Relaxed surfaces of Cs2TaLiO4 (Cmc21)

Miller indices refer to the conventional cell with roughly a = 6.2 Å, b = 12.4 Å, c = 8.3 Å. A slab's termination, or an adsorbate's site, needn't be the most stable one. Unless it was free, the lattice is the bulk crystal's, which may come from another functional.

A (010) slab (8 Cs, 4 Li, 16 O and 4 Ta atoms), relaxed in r2SCAN:
32
Lattice="6.2127 0 0 0 8.3548 0 0 0 27.5057" pbc="T T F"
Cs 0 7.878 8.356
Cs 3.106 4.823 8.885
O 3.106 7.777 9.099
O 1.572 2.041 9.27
O 4.641 2.041 9.27
Li 0 3.015 9.376
O 0 4.915 9.51
Ta 3.106 1.139 9.787
Li 3.106 7.174 11.228
Ta 0 5.353 11.329
O 3.106 0.84 11.616
O 1.525 6.329 11.728
O 4.688 6.329 11.728
Cs 0 0.844 12.279
O 0 3.813 12.333
Cs 3.106 3.658 13.096
Cs 3.106 7.835 14.409
Cs 0 5.022 15.227
O 0 7.99 15.173
O 1.525 2.152 15.777
O 4.688 2.152 15.777
O 3.106 5.017 15.89
Ta 0 1.176 16.176
Li 3.106 2.997 16.277
Ta 3.106 5.317 17.719
O 0 0.737 17.996
Li 0 7.192 18.129
O 1.572 6.219 18.236
O 4.641 6.219 18.236
O 3.106 3.6 18.407
Cs 3.106 0.646 18.62
Cs 0 3.7 19.15
